Relaxed surfaces of BaCdO2 (Pnma)

Miller indices refer to the conventional cell with roughly a = 6.2 Å, b = 3.7 Å, c = 11.9 Å. A slab's termination, or an adsorbate's site, needn't be the most stable one. Unless it was free, the lattice is the bulk crystal's, which may come from another functional.

A (001) slab (4 Ba, 4 Cd and 8 O atoms), relaxed in r2SCAN:
16
Lattice="3.6701 0 0 0 6.1625 0 0 0 27.3347" pbc="T T F"
O 0.918 4.388 8.285
Cd 2.753 3.707 8.976
Ba 0.918 0.525 9.383
O 2.753 2.118 10.534
O 2.753 5.331 10.773
Ba 0.918 3.69 11.903
Cd 2.753 0.6 12.425
O 0.918 1.405 13.449
O 2.753 4.758 13.886
Cd 0.918 5.562 14.91
Ba 2.753 2.472 15.432
O 0.918 0.832 16.561
O 0.918 4.044 16.8
Ba 2.753 5.637 17.952
Cd 0.918 2.455 18.359
O 2.753 1.774 19.05

A (001) slab with F added as an adsorbate (8 Ba, 8 Cd, 1 F and 16 O atoms, net moment 1 μB), relaxed in r2SCAN with the first 22 atoms held:
33
Lattice="3.6701 6.1625 0 -3.6701 6.1625 0 0 0 27.3347" pbc="T T F"
O 0.918 4.388 7.035
O 0.918 10.551 7.035
Cd -0.918 3.707 7.726
Cd -0.918 9.87 7.726
Ba -2.753 6.688 8.133
Ba 0.918 6.688 8.133
O -0.918 2.118 9.284
O -0.918 8.28 9.284
O -0.918 5.331 9.523
O 2.753 5.331 9.523
Ba 0.918 3.69 10.653
Ba 0.918 9.853 10.653
Cd -0.918 6.763 11.175
Cd 2.753 6.763 11.175
O -2.753 7.567 12.199
O 0.918 7.567 12.199
O -0.918 4.758 12.636
O 2.753 4.758 12.636
Cd -2.753 5.562 13.66
Cd 0.918 5.562 13.66
Ba -0.918 2.472 14.182
Ba -0.918 8.635 14.182
O -2.827 7.005 15.279
O 0.969 6.981 15.34
O 0.826 4.062 15.378
O 1.056 10.251 15.526
Ba -0.936 5.87 16.747
Ba 2.724 5.431 16.797
O -0.906 8.556 17.054
Cd 1.123 8.616 17.101
Cd 0.727 2.71 17.228
O -0.881 1.623 17.905
F 0.72 4.731 18.309

A (001) slab with F added as an adsorbate (8 Ba, 8 Cd, 1 F and 16 O atoms, net moment 1 μB), relaxed in r2SCAN with the first 22 atoms held:
33
Lattice="3.6701 6.1625 0 -3.6701 6.1625 0 0 0 27.3347" pbc="T T F"
O 0.918 4.388 7.035
O 0.918 10.551 7.035
Cd -0.918 3.707 7.726
Cd -0.918 9.87 7.726
Ba -2.753 6.688 8.133
Ba 0.918 6.688 8.133
O -0.918 2.118 9.284
O -0.918 8.28 9.284
O -0.918 5.331 9.523
O 2.753 5.331 9.523
Ba 0.918 3.69 10.653
Ba 0.918 9.853 10.653
Cd -0.918 6.763 11.175
Cd 2.753 6.763 11.175
O -2.753 7.567 12.199
O 0.918 7.567 12.199
O -0.918 4.758 12.636
O 2.753 4.758 12.636
Cd -2.753 5.562 13.66
Cd 0.918 5.562 13.66
Ba -0.918 2.472 14.182
Ba -0.918 8.635 14.182
O -2.698 7.005 15.301
O 0.86 7.005 15.3
O 1.044 4.052 15.467
O 0.794 10.214 15.459
Ba -0.919 5.316 16.703
Ba 2.753 5.966 16.718
O -0.917 2.56 17.243
Cd 1.186 2.553 17.223
Cd 0.65 8.722 17.233
O -0.919 7.485 17.854
F -0.895 10.22 18.244

A (001) slab (8 Ba, 8 Cd and 16 O atoms), relaxed in r2SCAN with the first 22 atoms held:
32
Lattice="3.6701 6.1625 0 -3.6701 6.1625 0 0 0 27.3347" pbc="T T F"
O 0.918 4.388 7.035
O 0.918 10.551 7.035
Cd -0.918 3.707 7.726
Cd -0.918 9.87 7.726
Ba -2.753 6.688 8.133
Ba 0.918 6.688 8.133
O -0.918 2.118 9.284
O -0.918 8.28 9.284
O -0.918 5.331 9.523
O 2.753 5.331 9.523
Ba 0.918 3.69 10.653
Ba 0.918 9.853 10.653
Cd -0.918 6.763 11.175
Cd 2.753 6.763 11.175
O -2.753 7.567 12.199
O 0.918 7.567 12.199
O -0.918 4.758 12.636
O 2.753 4.758 12.636
Cd -2.753 5.562 13.66
Cd 0.918 5.562 13.66
Ba -0.918 2.472 14.182
Ba -0.918 8.635 14.182
O -2.754 6.992 15.314
O 0.919 6.991 15.314
O 0.917 4.041 15.549
O 0.918 10.204 15.55
Ba -0.918 5.638 16.703
Ba 2.752 5.632 16.704
Cd 0.912 2.453 17.108
Cd 0.923 8.615 17.109
O -0.918 1.767 17.809
O -0.918 7.939 17.792

A (001) slab with F added as an adsorbate (8 Ba, 8 Cd, 1 F and 16 O atoms, net moment 1 μB), relaxed in HSE06+D4 with the first 22 atoms held:
33
Lattice="3.6701 6.1625 0 -3.6701 6.1625 0 0 0 27.3347" pbc="T T F"
O 0.918 4.388 7.035
O 0.918 10.551 7.035
Cd -0.918 3.707 7.726
Cd -0.918 9.87 7.726
Ba -2.753 6.688 8.133
Ba 0.918 6.688 8.133
O -0.918 2.118 9.284
O -0.918 8.28 9.284
O -0.918 5.331 9.523
O 2.753 5.331 9.523
Ba 0.918 3.69 10.653
Ba 0.918 9.853 10.653
Cd -0.918 6.763 11.175
Cd 2.753 6.763 11.175
O -2.753 7.567 12.199
O 0.918 7.567 12.199
O -0.918 4.758 12.636
O 2.753 4.758 12.636
Cd -2.753 5.562 13.66
Cd 0.918 5.562 13.66
Ba -0.918 2.472 14.182
Ba -0.918 8.635 14.182
O -2.824 6.898 15.301
O 0.983 7.034 15.314
O 0.792 4.037 15.382
O 1.012 10.344 15.504
Ba -0.878 5.867 16.704
Ba 2.702 5.496 16.766
O -0.893 8.541 17.025
Cd 1.086 8.563 17.222
Cd 0.761 2.801 17.269
O -0.843 1.672 17.864
F 0.749 4.83 18.349

A (001) slab (8 Ba, 8 Cd and 16 O atoms), relaxed in HSE06+D4 with the first 22 atoms held:
32
Lattice="3.6701 6.1625 0 -3.6701 6.1625 0 0 0 27.3347" pbc="T T F"
O 0.918 4.388 7.035
O 0.918 10.551 7.035
Cd -0.918 3.707 7.726
Cd -0.918 9.87 7.726
Ba -2.753 6.688 8.133
Ba 0.918 6.688 8.133
O -0.918 2.118 9.284
O -0.918 8.28 9.284
O -0.918 5.331 9.523
O 2.753 5.331 9.523
Ba 0.918 3.69 10.653
Ba 0.918 9.853 10.653
Cd -0.918 6.763 11.175
Cd 2.753 6.763 11.175
O -2.753 7.567 12.199
O 0.918 7.567 12.199
O -0.918 4.758 12.636
O 2.753 4.758 12.636
Cd -2.753 5.562 13.66
Cd 0.918 5.562 13.66
Ba -0.918 2.472 14.182
Ba -0.918 8.635 14.182
O -2.753 6.995 15.28
O 0.918 6.995 15.28
O 0.918 4.048 15.548
O 0.918 10.21 15.548
Ba -0.918 5.658 16.654
Ba 2.753 5.658 16.654
Cd 0.918 2.462 17.094
Cd 0.918 8.624 17.094
O -0.918 1.766 17.748
O -0.918 7.929 17.748
